Relaxed point defects in Rb2MgZn2Sn2S8 (C2)

Each is one defect in a periodic cell, named by the atoms that it adds and removes. Nearby atoms may have rearranged, and its site needn't be the most stable one. Unless it was free, the lattice is the bulk crystal's, which may come from another functional.

S in place of one Mg atom (Mg3Rb8S33Sn8Zn8, charge +1, atomic moments summing to 0.7 μB), loosely relaxed in r2SCAN:
60
Lattice="10.8078 0 0.0046 5.399 0 10.814 2.6995 -12.7277 5.407" pbc="T T T"
S 10.345 -0.004 0.212
S 3.926 -1.405 1.372
S 9.123 -1.352 1.381
Sn 5.381 -2.809 2.671
Sn 10.839 -2.761 2.702
Rb 6.76 -6.369 4.029
S 4.02 -4.265 4.029
S 9.435 -4.207 3.995
S 6.857 -1.41 3.975
S 12.269 -1.34 3.993
S 4.029 -8.484 4.079
S 9.507 -8.539 4.069
Rb 12.157 -6.37 4.059
Sn 5.46 -9.906 5.444
Zn 2.707 -2.835 5.38
Zn 8.078 -2.85 5.386
Mg 5.419 -0.016 5.378
Sn 10.719 -9.952 5.583
Rb 9.476 -6.342 6.744
S 6.761 -4.296 6.693
S 12.161 -4.255 6.71
S 12.202 -8.518 6.786
S 6.814 -8.397 6.764
Rb 4.058 -6.346 6.755
S 3.966 -1.399 6.761
S 9.332 -1.402 6.756
S 9.385 -11.368 6.971
S 4.267 -11.255 6.985
Zn 13.615 -9.874 8.139
Sn 5.45 -2.795 8.067
Sn 10.757 -2.831 8.062
Zn 8.047 -9.845 8.159
S 6.941 -1.388 9.291
S 6.709 -11.322 9.398
S 12.209 -11.336 9.353
Rb 12.172 -6.367 9.446
S 14.861 -4.232 9.444
S 12.188 -1.387 9.358
S 9.458 -8.465 9.469
S 14.884 -8.422 9.523
Rb 6.762 -6.355 9.461
S 9.444 -4.288 9.457
Zn 13.403 -2.886 10.657
Zn 8.101 -2.8 10.728
Sn 10.871 -9.927 10.762
Mg 10.766 -0.011 10.814
Mg 13.54 -12.722 10.865
Sn 16.215 -9.924 10.851
Rb 9.457 -6.312 12.143
S 6.723 -4.183 12.096
S 12.171 -4.249 12.12
S 9.583 -11.389 12.223
S 12.176 -8.478 12.185
Rb 14.864 -6.338 12.17
S 14.947 -11.343 12.334
S 6.781 -8.507 12.261
Zn 8.431 -9.736 13.262
Zn 13.506 -9.902 13.527
S 12.12 -11.32 14.77
S 17.335 -11.734 15.063

S in place of one Mg atom (Mg3Rb8S33Sn8Zn8, charge +3, atomic moments summing to 0.7 μB), loosely relaxed in r2SCAN:
60
Lattice="10.8078 0 0.0046 5.399 0 10.814 2.6995 -12.7277 5.407" pbc="T T T"
S 9.523 -1.454 1.2
S 3.966 -1.378 1.421
Sn 5.42 -2.839 2.674
Sn 10.937 -2.842 2.802
S 6.93 -1.371 3.863
S 9.463 -8.503 4.047
Rb 6.748 -6.333 4.001
S 3.994 -8.667 4.145
Rb 12.177 -6.436 4.07
S 4.046 -4.247 4.059
S 9.425 -4.181 4.06
S 12.28 -1.331 4.057
Mg 5.435 -0.172 5.286
Sn 10.812 -9.961 5.417
Zn 13.491 -2.856 5.394
Zn 8.105 -2.747 5.398
Sn 5.566 -9.877 5.485
Mg 10.771 -0.004 5.478
S 6.853 -8.273 6.698
Rb 4.032 -6.366 6.717
Rb 9.523 -6.316 6.734
S 6.772 -4.171 6.731
S 12.142 -4.234 6.729
S 3.89 -1.324 6.738
S 12.266 -8.593 6.767
S 9.469 -11.344 6.877
S 9.271 -1.333 6.868
S 4.772 -11.253 7.545
Zn 8.206 -9.703 7.914
Sn 5.267 -2.831 7.996
Sn 10.77 -2.785 8.084
Zn 13.503 -9.812 8.322
S 6.323 -11.062 8.956
S 12.149 -11.371 9.359
S 9.422 -8.475 9.443
Rb 12.07 -6.352 9.447
S 14.825 -4.275 9.427
S 12.254 -1.357 9.354
S 14.753 -8.27 9.52
Rb 6.765 -6.317 9.458
S 9.405 -4.222 9.468
S 6.704 -1.45 9.587
Zn 13.381 -2.903 10.634
Sn 10.786 -9.955 10.78
Mg 10.819 -0.021 10.807
Sn 16.031 -9.748 10.873
S 5.495 -0.415 10.893
Zn 8.218 -2.915 10.957
S 9.351 -11.387 12.105
S 12.189 -4.248 12.101
S 6.804 -8.521 12.152
S 12.118 -8.534 12.196
Rb 9.466 -6.43 12.195
Rb 14.838 -6.296 12.22
S 6.781 -4.286 12.184
S 14.909 -11.318 12.288
Zn 8.069 -10.023 13.533
Zn 13.465 -9.907 13.565
S 17.354 -11.427 14.645
S 12.073 -11.382 14.801

S in place of one Mg atom (Mg3Rb8S33Sn8Zn8, charge -1, atomic moments summing to 0.6 μB), loosely relaxed in r2SCAN:
60
Lattice="10.8078 0 0.0046 5.399 0 10.814 2.6995 -12.7277 5.407" pbc="T T T"
S 3.969 -1.428 1.376
S 9.12 -1.487 1.633
Sn 10.885 -2.87 2.708
Sn 5.4 -2.816 2.713
S 4.087 -8.414 4.014
S 9.444 -8.445 4.044
S 12.3 -1.419 4.019
Rb 6.781 -6.374 4.055
Rb 12.174 -6.414 4.057
S 4.048 -4.29 4.06
S 9.473 -4.286 4.083
S 6.815 -1.426 4.085
Sn 10.854 -9.975 5.351
Sn 5.396 -9.914 5.41
Zn 2.748 -2.854 5.421
Zn 8.113 -2.877 5.433
Mg 10.82 -0.005 5.361
S 12.597 -12.682 5.888
S 12.178 -8.488 6.74
Rb 9.483 -6.394 6.749
S 6.769 -4.298 6.741
S 12.197 -4.273 6.746
S 4.128 -11.302 6.844
S 9.443 -11.298 6.826
S 6.774 -8.422 6.76
Rb 4.067 -6.351 6.756
S 3.983 -1.427 6.816
S 9.387 -1.407 6.771
Zn 8.096 -9.858 8.082
Zn 13.574 -9.884 8.055
Sn 10.822 -2.82 8.098
Sn 5.499 -2.771 8.168
S 12.155 -11.315 9.325
S 6.73 -11.314 9.362
S 9.469 -8.457 9.428
S 14.863 -8.431 9.443
Rb 12.192 -6.387 9.44
Rb 6.772 -6.347 9.433
S 6.918 -1.419 9.449
S 12.252 -1.393 9.426
S 9.508 -4.31 9.461
S 14.865 -4.249 9.493
Zn 8.118 -2.856 10.744
Sn 5.41 -9.892 10.793
Sn 10.836 -9.921 10.777
Zn 13.461 -2.887 10.774
Mg 8.086 -12.708 10.853
S 12.185 -8.458 12.147
S 6.782 -8.405 12.111
Rb 9.489 -6.374 12.147
S 6.823 -4.313 12.146
S 9.518 -11.299 12.245
S 14.873 -11.307 12.216
Rb 14.873 -6.365 12.166
S 12.173 -4.283 12.176
Zn 13.526 -9.865 13.524
Zn 8.15 -9.814 13.481
S 17.482 -11.227 14.552
S 12.125 -11.303 14.748
Mg 13.474 -12.716 16.207

S in place of one Mg atom (Mg3Rb8S33Sn8Zn8, charge -3, atomic moments summing to 0.7 μB), loosely relaxed in r2SCAN:
60
Lattice="10.8078 0 0.0046 5.399 0 10.814 2.6995 -12.7277 5.407" pbc="T T T"
S 8.814 -1.393 1.296
S 3.998 -1.454 1.362
Sn 10.817 -2.642 2.474
Sn 5.382 -2.835 2.734
Rb 12.128 -6.258 4.049
S 9.415 -4.301 4.036
S 6.829 -1.432 4.049
S 4.064 -8.403 4.053
S 9.43 -8.383 4.051
Rb 6.751 -6.324 4.122
S 4.034 -4.273 4.108
S 12.423 -1.356 4.071
Mg 10.903 -0.009 5.331
Sn 10.852 -9.879 5.361
Zn 8.066 -2.975 5.405
Sn 5.347 -9.911 5.471
Zn 2.748 -2.795 5.484
Mg 5.397 -0.033 5.475
S 9.393 -1.42 6.616
Rb 9.424 -6.322 6.714
S 12.184 -4.273 6.73
S 4.058 -11.298 6.841
S 9.456 -11.233 6.829
S 6.757 -8.402 6.786
S 12.151 -8.391 6.786
Rb 4.062 -6.283 6.771
S 6.683 -4.209 6.861
S 4.015 -1.402 6.911
Zn 13.564 -9.858 8.041
Sn 10.732 -2.834 8.019
Zn 8.092 -9.828 8.098
Sn 5.446 -2.633 8.502
S 7.411 -1.445 9.262
S 6.768 -11.294 9.403
S 12.158 -11.289 9.361
Rb 12.172 -6.417 9.448
Rb 6.747 -6.334 9.436
S 9.554 -4.405 9.414
S 12.159 -1.458 9.363
S 9.464 -8.448 9.464
S 14.857 -8.436 9.483
S 14.75 -4.353 9.498
Sn 5.41 -9.899 10.829
Sn 10.81 -9.929 10.823
Zn 8.182 -2.974 10.771
Zn 13.29 -3.012 10.762
S 16.008 -1.298 10.84
Mg 10.827 -0.005 10.814
S 6.872 -4.391 12.086
S 12.165 -8.455 12.181
S 6.757 -8.427 12.174
Rb 9.436 -6.428 12.184
Rb 14.871 -6.301 12.196
S 12.027 -4.398 12.187
S 9.475 -11.291 12.29
S 14.868 -11.289 12.268
Zn 8.053 -9.856 13.603
Zn 13.518 -9.837 13.557
S 12.151 -11.256 14.819
S 17.534 -11.267 14.806

S in place of one Zn atom (Mg4Rb8S33Sn8Zn7, charge +2), relaxed in r2SCAN:
60
Lattice="10.8078 0 0.0046 5.399 0 10.814 2.6995 -12.7277 5.407" pbc="T T T"
S 3.935 -1.372 1.398
S 9.383 -1.335 1.372
Sn 5.418 -2.764 2.699
Sn 10.81 -2.762 2.699
Rb 12.178 -6.242 4.031
S 6.895 -1.365 4.013
S 12.254 -1.34 4.018
S 3.96 -8.427 4.078
S 9.576 -8.446 4.144
Rb 6.745 -6.31 4.05
S 4.048 -4.209 4.062
S 9.455 -4.229 4.059
Sn 5.46 -9.891 5.304
Sn 10.728 -10.124 5.385
Zn 2.7 -2.8 5.399
Zn 8.105 -2.835 5.406
Mg 5.453 -0.041 5.438
Mg 10.768 -0.081 5.459
S 4.387 -11.516 6.677
Rb 4.063 -6.267 6.723
S 6.757 -4.266 6.719
S 12.17 -4.251 6.737
S 6.723 -8.455 6.796
Rb 9.418 -6.273 6.76
S 3.951 -1.376 6.806
S 9.319 -1.408 6.836
S 9.437 -11.399 6.904
S 12.318 -8.748 7.034
Zn 8.092 -9.862 8.104
Sn 5.405 -2.814 8.09
Sn 10.811 -2.803 8.118
S 13.447 -10.077 8.151
S 14.612 -8.762 9.229
S 6.757 -11.4 9.319
S 9.461 -8.446 9.429
S 6.9 -1.418 9.356
S 12.261 -1.372 9.41
S 11.877 -11.427 9.534
Rb 6.794 -6.27 9.457
Rb 12.134 -6.236 9.5
S 9.455 -4.251 9.491
S 14.848 -4.256 9.478
Sn 5.473 -10.128 10.842
Zn 8.111 -2.822 10.812
Zn 13.519 -2.796 10.813
Mg 5.483 -0.071 10.752
Mg 10.746 -0.032 10.77
Sn 10.714 -9.841 10.946
S 6.638 -8.459 12.077
S 12.241 -8.415 12.156
Rb 9.463 -6.288 12.181
Rb 14.851 -6.249 12.19
S 6.759 -4.227 12.151
S 12.185 -4.213 12.158
S 14.862 -11.357 12.279
S 9.406 -11.275 12.35
Zn 8.029 -9.821 13.537
Zn 13.58 -9.808 13.522
S 12.206 -11.263 14.674
S 17.544 -11.367 14.767

S in place of one Zn atom (Mg4Rb8S33Sn8Zn7, charge +1, atomic moments summing to 0.7 μB), loosely relaxed in r2SCAN:
60
Lattice="10.8078 0 0.0046 5.399 0 10.814 2.6995 -12.7277 5.407" pbc="T T T"
S 3.926 -1.402 1.397
S 9.384 -1.355 1.393
Sn 5.416 -2.79 2.703
Sn 10.814 -2.789 2.704
S 9.498 -8.476 4.044
Rb 6.745 -6.356 4.045
S 6.844 -1.361 4.034
S 12.29 -1.387 4
Rb 12.187 -6.313 4.059
S 4.066 -4.254 4.071
S 9.451 -4.232 4.079
S 3.995 -8.497 4.15
Sn 10.651 -10.155 5.28
Sn 5.47 -9.955 5.38
Zn 2.716 -2.851 5.398
Zn 8.101 -2.812 5.404
Mg 5.363 -0.001 5.422
Mg 10.876 -0.004 5.383
S 6.8 -8.471 6.74
S 6.771 -4.253 6.721
S 12.185 -4.288 6.737
S 4.368 -11.562 6.775
S 9.384 -11.432 6.839
Rb 4.094 -6.388 6.813
Rb 9.422 -6.309 6.753
S 3.925 -1.395 6.795
S 9.394 -1.364 6.755
S 11.99 -8.792 6.97
Zn 8.064 -9.892 8.094
Sn 5.399 -2.807 8.082
Sn 10.836 -2.797 8.077
S 13.022 -10.073 8.177
S 11.833 -11.386 9.318
S 6.727 -11.286 9.398
S 9.424 -8.441 9.42
S 6.896 -1.413 9.357
S 12.265 -1.376 9.397
Rb 6.832 -6.257 9.489
Rb 12.217 -6.328 9.492
S 9.483 -4.236 9.457
S 14.86 -4.227 9.485
S 15.055 -8.195 9.59
Mg 10.716 -0.071 10.743
Sn 5.478 -9.782 10.817
Zn 8.108 -2.839 10.79
Zn 13.522 -2.796 10.806
Mg 5.493 -0.06 10.798
Sn 10.638 -9.832 10.926
S 12.149 -8.444 12.143
S 14.902 -11.246 12.179
Rb 9.471 -6.285 12.177
Rb 14.892 -6.285 12.22
S 6.775 -4.239 12.159
S 12.195 -4.22 12.156
S 9.476 -11.372 12.324
S 6.868 -8.439 12.267
Zn 13.521 -9.866 13.453
Zn 8.106 -9.892 13.579
S 12.168 -11.309 14.673
S 17.552 -11.426 14.759

S in place of one Sn atom (Mg4Rb8S33Sn7Zn8, charge +2), relaxed in r2SCAN:
60
Lattice="10.8078 0 0.0046 5.399 0 10.814 2.6995 -12.7277 5.407" pbc="T T T"
Mg 5.362 -0.06 0.067
S 3.913 -1.404 1.436
S 9.39 -1.325 1.392
Sn 5.406 -2.814 2.713
Sn 10.799 -2.773 2.716
Rb 6.761 -6.29 4.046
S 6.866 -1.388 3.999
S 12.264 -1.343 3.999
S 9.367 -8.477 4.117
Rb 12.114 -6.293 4.054
S 4.028 -4.268 4.07
S 9.438 -4.229 4.074
S 4.279 -8.813 4.26
S 5.401 -10.001 5.41
Sn 10.8 -9.937 5.41
Zn 2.693 -2.807 5.393
Zn 8.111 -2.807 5.419
Mg 5.402 -0.072 5.407
S 6.525 -8.819 6.566
S 4.331 -11.229 6.674
S 12.239 -8.48 6.703
S 6.773 -4.268 6.741
S 12.17 -4.227 6.744
S 9.495 -11.383 6.849
Rb 4.04 -6.288 6.77
Rb 9.496 -6.294 6.764
S 3.939 -1.391 6.813
S 9.347 -1.344 6.817
Zn 13.558 -9.784 8.142
Sn 5.399 -2.814 8.102
Sn 10.81 -2.773 8.104
Zn 8.121 -10.114 8.208
S 12.195 -11.29 9.296
S 6.629 -11.393 9.436
S 9.365 -8.504 9.357
S 6.893 -1.403 9.378
S 12.224 -1.325 9.42
S 14.946 -8.441 9.46
Rb 6.758 -6.279 9.513
Rb 12.165 -6.319 9.456
S 9.453 -4.237 9.465
S 14.831 -4.223 9.494
Sn 10.793 -9.916 10.722
Mg 5.443 -0.057 10.744
Mg 13.504 -12.725 10.815
Zn 8.103 -2.839 10.814
Zn 13.506 -2.766 10.813
Sn 16.204 -9.916 10.911
Rb 9.443 -6.275 12.115
S 12.178 -4.221 12.137
S 9.567 -11.392 12.199
S 12.055 -8.443 12.174
Rb 14.843 -6.318 12.178
S 6.745 -4.234 12.16
S 14.805 -11.29 12.34
S 6.829 -8.506 12.271
Zn 8.072 -10.113 13.417
Zn 13.443 -9.784 13.495
S 17.509 -11.38 14.787
S 11.87 -11.23 14.96

S in place of one Sn atom (Mg4Rb8S33Sn7Zn8, charge +1, atomic moments summing to 0.7 μB), loosely relaxed in r2SCAN:
60
Lattice="10.8078 0 0.0046 5.399 0 10.814 2.6995 -12.7277 5.407" pbc="T T T"
Mg 0.039 -0.002 0.031
S 3.951 -1.382 1.394
S 9.358 -1.368 1.398
Sn 5.407 -2.804 2.693
Sn 10.795 -2.787 2.712
S 6.858 -1.395 4.008
S 12.252 -1.368 4.014
S 9.399 -8.456 4.085
Rb 6.759 -6.319 4.05
Rb 12.134 -6.316 4.055
S 4.034 -4.264 4.057
S 9.441 -4.249 4.075
S 4.267 -8.736 4.247
S 5.398 -9.963 5.418
Sn 10.801 -9.912 5.411
Zn 2.698 -2.823 5.396
Zn 8.105 -2.823 5.413
Mg 5.402 -0.041 5.406
S 6.526 -8.73 6.592
S 12.206 -8.455 6.734
S 12.167 -4.247 6.74
S 9.487 -11.365 6.829
Rb 4.039 -6.312 6.769
Rb 9.474 -6.317 6.764
S 6.767 -4.261 6.754
S 3.949 -1.399 6.801
S 9.36 -1.37 6.797
S 4.142 -11.291 6.884
Zn 8.089 -10.052 8.131
Zn 13.558 -9.843 8.114
Sn 5.396 -2.804 8.123
Sn 10.814 -2.787 8.105
S 12.144 -11.283 9.333
S 6.665 -11.37 9.406
S 9.356 -8.492 9.363
S 6.857 -1.379 9.414
S 12.256 -1.369 9.416
S 14.927 -8.433 9.473
Rb 6.752 -6.3 9.505
Rb 12.159 -6.347 9.454
S 14.836 -4.25 9.488
S 9.441 -4.238 9.466
Mg 13.505 -12.696 10.814
Sn 10.771 -9.904 10.755
Zn 8.099 -2.816 10.813
Zn 13.505 -2.807 10.815
Mg 10.769 -0.002 10.778
Sn 16.233 -9.905 10.88
Rb 9.447 -6.297 12.12
S 12.173 -4.248 12.144
S 9.532 -11.37 12.225
S 12.076 -8.436 12.167
Rb 14.848 -6.35 12.182
S 6.756 -4.239 12.158
S 14.861 -11.286 12.301
S 6.842 -8.492 12.267
Zn 8.104 -10.054 13.496
Zn 13.445 -9.851 13.522
S 12.059 -11.306 14.74
S 17.518 -11.364 14.809

Rb in place of one S atom (Mg4Rb9S31Sn8Zn8, charge +1), relaxed in r2SCAN:
60
Lattice="10.8078 0 0.0046 5.399 0 10.814 2.6995 -12.7277 5.407" pbc="T T T"
S 9.257 -1.468 1.293
S 3.965 -1.34 1.3
Sn 10.728 -2.845 2.659
Sn 5.371 -2.742 2.706
S 4.179 -8.259 3.894
S 9.618 -8.438 4.013
Rb 6.836 -6.438 4.004
S 6.845 -1.347 4.019
Rb 12.247 -6.325 4.053
S 9.427 -4.272 4.056
S 4.031 -4.155 4.107
S 12.137 -1.426 4.084
Mg 8.121 -12.574 5.381
Zn 8.135 -2.8 5.358
Zn 13.481 -2.799 5.437
Sn 10.842 -9.857 5.498
Sn 5.367 -9.842 5.505
S 6.855 -4.34 6.638
S 6.989 -8.303 6.723
Rb 4.137 -6.442 6.698
Rb 9.556 -6.324 6.748
S 12.234 -8.37 6.845
S 12.19 -4.202 6.785
S 9.305 -1.348 6.836
Rb 3.752 -12.325 6.945
S 9.559 -11.313 6.903
S 4.01 -1.402 6.905
Sn 5.512 -2.998 8.022
Zn 8.132 -9.794 8.055
Sn 10.8 -2.75 8.087
Zn 13.141 -9.51 8.585
S 6.732 -11.326 9.277
S 12.115 -11.336 9.434
S 14.963 -8.476 9.405
Rb 6.833 -6.404 9.434
S 14.842 -4.334 9.422
S 6.589 -1.392 9.416
S 9.515 -8.465 9.486
Rb 12.118 -6.242 9.498
S 9.418 -4.157 9.455
S 12.306 -1.418 9.539
Mg 14.845 -0.737 9.54
Zn 8.023 -2.758 10.749
Mg 8.099 -12.678 10.815
Sn 5.488 -9.94 10.813
Mg 13.508 -12.678 10.938
Sn 10.773 -9.904 10.931
Zn 13.448 -3.038 10.896
S 12.307 -8.479 12.098
Rb 14.922 -6.393 12.146
Rb 9.444 -6.296 12.132
S 6.772 -4.215 12.133
S 6.818 -8.469 12.154
S 12.085 -4.313 12.224
S 15.046 -11.362 12.3
S 9.474 -11.346 12.329
Zn 13.631 -9.872 13.532
Zn 8.24 -9.739 13.551
S 12.236 -11.209 14.721
S 17.938 -11.115 15.161

Rb in place of one S atom (Mg4Rb9S31Sn8Zn8, charge +3), loosely relaxed in r2SCAN:
60
Lattice="10.8078 0 0.0046 5.399 0 10.814 2.6995 -12.7277 5.407" pbc="T T T"
S 3.968 -1.295 1.44
S 9.292 -1.191 1.352
Sn 10.224 -3.345 1.621
Sn 5.438 -2.743 2.689
S 9.474 -4.308 3.717
Rb 12.146 -0.875 3.905
S 4.031 -8.49 4.009
Rb 6.752 -6.381 4.024
Rb 12.181 -6.323 4.043
S 4.063 -4.236 4.016
S 6.903 -1.362 3.984
S 9.486 -8.428 4.108
Zn 8.083 -2.927 5.204
Mg 8.118 -12.666 5.415
Sn 5.371 -9.939 5.357
Sn 10.839 -9.933 5.423
Zn 3.301 -3.209 5.859
S 9.739 -1.68 6.297
S 6.78 -8.564 6.717
Rb 9.496 -6.338 6.697
S 6.761 -4.261 6.742
S 4.047 -11.345 6.817
S 12.179 -8.508 6.814
Rb 4.108 -6.58 6.769
S 12.385 -4.334 6.842
S 9.543 -11.372 6.879
S 4.085 -1.39 6.936
Zn 8.067 -9.976 8.073
Sn 10.893 -2.826 8.055
Zn 13.466 -9.933 8.173
Sn 5.622 -2.758 8.232
S 12.203 -1.197 9.234
S 9.332 -8.39 9.334
S 6.716 -11.426 9.424
S 14.882 -8.54 9.434
S 9.488 -4.212 9.402
S 7.043 -1.274 9.422
Rb 6.749 -6.388 9.478
Rb 12.211 -6.37 9.489
S 12.127 -11.335 9.554
S 14.96 -4.041 9.875
Sn 10.726 -9.743 10.662
Mg 8.211 -12.725 10.847
Zn 8.284 -2.746 10.771
Zn 13.218 -2.506 10.758
Sn 16.182 -9.989 10.851
Mg 12.319 -12.015 12.029
S 12.15 -4.127 12.04
S 6.806 -8.545 12.145
Rb 9.468 -6.374 12.131
S 9.656 -11.306 12.214
S 12.113 -8.462 12.185
Rb 14.84 -6.738 12.163
S 7.023 -4.115 12.23
S 14.779 -11.359 12.282
Zn 8.118 -9.917 13.522
Zn 13.609 -9.788 13.579
S 12.175 -11.325 14.7
S 17.483 -11.335 14.696
Mg 8.104 -12.661 16.103

Rb in place of one S atom (Mg4Rb9S31Sn8Zn8, charge -1), loosely relaxed in r2SCAN:
60
Lattice="10.8078 0 0.0046 5.399 0 10.814 2.6995 -12.7277 5.407" pbc="T T T"
S 4.155 -1.353 1.103
S 9.459 -1.562 1.231
Sn 5.54 -2.76 2.475
Sn 11.092 -2.775 2.768
S 9.451 -4.459 3.828
S 4.098 -4.202 3.837
Rb 12.183 -6.327 3.913
S 6.973 -1.46 3.893
S 9.462 -8.458 3.954
Rb 6.748 -6.431 4.001
S 3.995 -8.413 4.133
Rb 12.101 -0.177 4.809
Zn 8.144 -3.103 5.142
Sn 10.836 -9.899 5.32
Zn 3.224 -3.148 5.612
Sn 5.117 -9.81 5.761
S 9.529 -1.719 6.398
S 12.301 -4.309 6.542
Rb 9.471 -6.37 6.62
S 6.754 -4.314 6.624
S 9.504 -11.352 6.671
S 12.144 -8.427 6.703
Rb 4.077 -6.406 6.744
S 4.128 -1.37 6.689
S 6.771 -8.423 6.806
S 3.816 -11.371 7.016
Zn 8.147 -9.934 8.03
Sn 10.924 -2.9 7.983
Sn 5.565 -2.819 8.061
Zn 13.354 -9.79 8.254
S 9.491 -8.432 9.345
S 9.486 -4.314 9.286
S 14.996 -4.318 9.313
S 7.017 -1.316 9.306
S 6.818 -11.255 9.352
S 12.068 -11.326 9.398
S 14.848 -8.398 9.368
Rb 6.794 -6.47 9.419
Rb 12.21 -6.359 9.382
S 12.449 -1.692 9.358
Mg 8.247 -12.694 10.595
Sn 10.863 -9.83 10.722
Zn 13.664 -3.034 10.791
Zn 8.236 -2.908 10.761
Mg 16.165 -0.027 10.759
Sn 16.11 -9.928 11.087
S 6.838 -4.313 11.915
Rb 14.962 -6.394 12.048
S 6.979 -8.349 12.128
Rb 9.496 -6.328 12.057
S 12.211 -4.385 12.062
S 9.538 -11.297 12.203
S 12.138 -8.419 12.198
Mg 11.472 -12.548 13.171
S 13.893 -11.952 13.172
Zn 8.106 -9.77 13.535
Zn 13.339 -9.845 13.648
S 17.564 -11.312 14.663
S 11.838 -11.132 15.155
Mg 13.75 -12.615 15.703

Rb in place of one S atom (Mg4Rb9S31Sn8Zn8, charge -3), relaxed in r2SCAN:
60
Lattice="10.8078 0 0.0046 5.399 0 10.814 2.6995 -12.7277 5.407" pbc="T T T"
S 3.736 -1.431 1.235
S 9.465 -1.5 1.385
Sn 5.52 -2.617 2.769
Sn 11.004 -2.903 2.878
S 9.395 -8.553 3.882
S 9.366 -4.537 3.936
Rb 6.693 -6.361 3.996
Rb 12.127 -6.362 3.996
S 3.941 -4.409 3.977
S 4.093 -8.438 4.129
Rb 12.524 -0.184 4.18
S 7.621 -1.105 4.534
Sn 10.793 -9.968 5.239
Mg 5.703 -0.004 5.326
Zn 8.169 -3.144 5.357
Sn 5.367 -9.927 5.515
Zn 3.117 -3.284 5.678
S 12.072 -8.445 6.62
S 4.042 -1.419 6.617
S 9.502 -11.367 6.701
Rb 9.454 -6.32 6.656
S 6.666 -4.397 6.709
S 3.867 -11.271 6.845
S 6.819 -8.474 6.759
Rb 4.059 -6.507 6.765
S 12.281 -4.4 6.796
S 9.574 -1.966 6.779
Zn 8.227 -9.884 8.022
Zn 13.454 -9.694 8.14
Sn 5.432 -2.843 8.071
Sn 11.007 -2.954 8.315
S 11.984 -11.082 9.276
S 9.421 -8.262 9.303
S 6.866 -1.402 9.302
S 7.066 -11.289 9.365
S 14.869 -8.423 9.414
Rb 6.701 -6.453 9.447
S 14.829 -4.251 9.388
Rb 12.225 -6.376 9.456
S 9.464 -4.405 9.468
S 12.352 -1.435 9.559
Sn 10.75 -9.632 10.705
Zn 8.04 -2.959 10.753
Mg 10.689 -0.08 10.782
Mg 16.159 -0.094 10.753
Zn 13.575 -2.92 10.957
Sn 16.221 -9.986 11.136
Mg 11.899 -12.481 11.419
S 6.674 -4.394 11.961
Rb 14.88 -6.386 12.079
S 12.152 -4.337 12.074
S 9.648 -11.169 12.231
S 7.04 -8.263 12.217
S 12.099 -8.321 12.185
Rb 9.479 -6.197 12.158
S 14.002 -11.729 12.33
Zn 13.323 -9.941 13.467
Zn 8.175 -9.741 13.531
S 17.601 -11.333 14.624
S 11.977 -11.336 14.864

Rb in place of one S atom (Mg4Rb9S31Sn8Zn8, charge +2, atomic moments summing to 0.6 μB), relaxed in r2SCAN:
60
Lattice="10.8078 0 0.0046 5.399 0 10.814 2.6995 -12.7277 5.407" pbc="T T T"
S 3.958 -1.35 1.309
S 9.292 -1.426 1.29
Sn 10.744 -2.827 2.646
Sn 5.375 -2.748 2.712
S 4.164 -8.322 3.924
S 9.556 -8.448 4.039
Rb 6.829 -6.337 4.002
S 6.848 -1.352 4.021
Rb 12.207 -6.305 4.054
S 9.444 -4.252 4.055
S 4.033 -4.167 4.108
S 12.162 -1.407 4.058
Sn 5.582 -9.758 5.265
Mg 8.162 -12.648 5.42
Zn 8.143 -2.799 5.366
Zn 13.477 -2.8 5.432
Sn 10.832 -9.854 5.5
S 6.862 -4.345 6.646
S 6.925 -8.386 6.744
Rb 4.102 -6.396 6.72
S 12.222 -8.369 6.846
Rb 9.538 -6.317 6.759
S 12.186 -4.207 6.773
S 9.317 -1.346 6.84
Rb 3.843 -12.214 6.921
S 9.561 -11.322 6.908
S 4.01 -1.411 6.909
Sn 5.521 -2.996 8.028
Zn 8.151 -9.864 8.112
Sn 10.805 -2.76 8.086
Zn 13.105 -9.493 8.612
S 6.704 -11.338 9.3
S 12.097 -11.335 9.433
S 14.953 -8.482 9.407
S 14.852 -4.322 9.435
S 6.604 -1.385 9.417
S 9.487 -8.472 9.482
Rb 6.818 -6.379 9.458
Rb 12.116 -6.222 9.504
S 9.422 -4.16 9.459
S 12.321 -1.416 9.521
Mg 14.867 -0.738 9.542
Zn 8.02 -2.77 10.747
Mg 8.092 -12.707 10.821
Sn 5.469 -9.935 10.833
Mg 13.509 -12.698 10.914
Sn 10.756 -9.913 10.924
Zn 13.475 -3.009 10.909
S 12.264 -8.483 12.133
Rb 9.441 -6.281 12.136
S 6.773 -4.222 12.131
S 6.801 -8.462 12.175
Rb 14.905 -6.377 12.152
S 12.093 -4.297 12.209
S 9.467 -11.357 12.331
S 15.022 -11.367 12.311
Zn 13.635 -9.865 13.497
Zn 8.177 -9.8 13.515
S 12.243 -11.311 14.687
S 17.944 -11.111 15.185
